Relaxed crystal structures

Ba2PbTeO6 (C2/m), relaxed in r2SCAN+rVV10:
{"group": "C2/m", "cell": {"a": 10.497, "b": 6.045, "c": 6.179, "beta": 125.08}, "sites": [["Ba", "4i", 0.2477, 0, 0.7428], ["Pb", "2a", 0, 0, 0], ["Te", "2d", 0, 0.5, 0.5], ["O", "4i", 0.2809, 0, 0.2099], ["O", "8j", 0.0395, 0.2738, 0.3228]]}

Pb2TeO6 (P312), relaxed in r2SCAN+rVV10:
{"group": "P312", "cell": {"a": 5.483, "c": 5.234}, "sites": [["Pb", "1a", 0, 0, 0], ["Pb", "1d", "1/3", "2/3", 0.5], ["Te", "1f", "2/3", "1/3", 0.5], ["O", "6l", 0.3891, 0.0313, 0.2875]]}

CaPb2CdTe2O12 (P-3), relaxed in r2SCAN+rVV10:
{"group": "P-3", "cell": {"a": 5.419, "c": 9.551}, "sites": [["Cd", "1a", 0, 0, 0], ["Ca", "1b", 0, 0, 0.5], ["Pb", "2d", "1/3", "2/3", 0.2419], ["Te", "2d", "2/3", "1/3", 0.2468], ["O", "6g", 0.3764, 0.0347, 0.1311], ["O", "6g", 0.3799, 0.3492, 0.3602]]}

PbMgTeO6 (P-31c), relaxed in r2SCAN+rVV10:
{"group": "P-31c", "cell": {"a": 5.316, "c": 8.859}, "sites": [["Pb", "2c", "1/3", "2/3", 0.25], ["Mg", "2b", 0, 0, 0], ["Te", "2d", "2/3", "1/3", 0.25], ["O", "12i", 0.0338, 0.3622, 0.6281]]}

Pb2MgCdTe2O12 (P-3), relaxed in r2SCAN+rVV10:
{"group": "P-3", "cell": {"a": 5.365, "c": 9.082}, "sites": [["Cd", "1a", 0, 0, 0], ["Mg", "1b", 0, 0, 0.5], ["Pb", "2d", "1/3", "2/3", 0.2696], ["Te", "2d", "2/3", "1/3", 0.2552], ["O", "6g", 0.3793, 0.0248, 0.1382], ["O", "6g", 0.3602, 0.319, 0.3766]]}

CaPb2ZnTe2O12 (P-3), relaxed in r2SCAN+rVV10:
{"group": "P-3", "cell": {"a": 5.37, "c": 9.238}, "sites": [["Zn", "1a", 0, 0, 0], ["Ca", "1b", 0, 0, 0.5], ["Pb", "2d", "1/3", "2/3", 0.2209], ["Te", "2d", "2/3", "1/3", 0.2412], ["O", "6g", 0.3601, 0.043, 0.1198], ["O", "6g", 0.3827, 0.3602, 0.355]]}

CaPb2MgTe2O12 (P-3), relaxed in r2SCAN+rVV10:
{"group": "P-3", "cell": {"a": 5.364, "c": 9.276}, "sites": [["Mg", "1a", 0, 0, 0], ["Ca", "1b", 0, 0, 0.5], ["Pb", "2d", "1/3", "2/3", 0.2234], ["Te", "2d", "2/3", "1/3", 0.2407], ["O", "6g", 0.3597, 0.0427, 0.1209], ["O", "6g", 0.3828, 0.3592, 0.3552]]}

PbTeO4 (C2/c), relaxed in r2SCAN+rVV10:
{"group": "C2/c", "cell": {"a": 12.34, "b": 4.947, "c": 5.414, "beta": 106.05}, "sites": [["Te", "4c", 0.25, 0.25, 0], ["Pb", "4e", 0, 0.2394, 0.25], ["O", "8f", 0.1967, 0.0543, 0.6715], ["O", "8f", 0.1038, 0.3842, 0.9406]]}

CaPb2MgTe2O12 (Cmm2), relaxed in r2SCAN+rVV10:
{"group": "Cmm2", "cell": {"a": 6.851, "b": 6.81, "c": 9.683}, "sites": [["Ca", "2a", 0, 0, 0.0063], ["Pb", "2a", 0, 0, 0.3407], ["Te", "2a", 0, 0, 0.6658], ["Te", "2b", 0, 0.5, 0.1797], ["Mg", "2b", 0, 0.5, 0.5072], ["Pb", "2b", 0, 0.5, 0.8344], ["O", "4d", 0.3197, 0, 0.0254], ["O", "4d", 0.3166, 0, 0.3323], ["O", "4d", 0.2857, 0, 0.6654], ["O", "4e", 0, 0.2191, 0.1808], ["O", "4e", 0, 0.1923, 0.5196], ["O", "4e", 0, 0.1875, 0.8143]]}

PbMgTeO6 (P42nm), relaxed in r2SCAN+rVV10:
{"group": "P4_2nm", "cell": {"a": 4.749, "c": 9.485}, "sites": [["Pb", "2a", 0, 0, 0], ["Mg", "2a", 0, 0, 0.3305], ["Te", "2a", 0, 0, 0.6651], ["O", "4c", 0.1819, 0.1819, 0.5075], ["O", "4c", 0.1936, 0.1936, 0.8155], ["O", "4c", 0.2123, 0.2123, 0.1705]]}

CaPb2MgTe2O12 (I41md), relaxed in r2SCAN+rVV10:
{"group": "I4_1md", "cell": {"a": 6.84, "c": 19.338}, "sites": [["Ca", "4a", 0, 0, -0.0018], ["Pb", "4a", 0, 0, 0.1664], ["Te", "4a", 0, 0, 0.3338], ["Mg", "4a", 0, 0, 0.4994], ["Pb", "4a", 0, 0, 0.6622], ["Te", "4a", 0, 0, 0.8301], ["O", "8b", 0, 0.2191, 0.0849], ["O", "8b", 0, 0.1826, 0.2586], ["O", "8b", 0, 0.1819, 0.4108], ["O", "8b", 0, 0.2149, 0.5795], ["O", "8b", 0, 0.1892, 0.7549], ["O", "8b", 0, 0.1898, 0.9034]]}
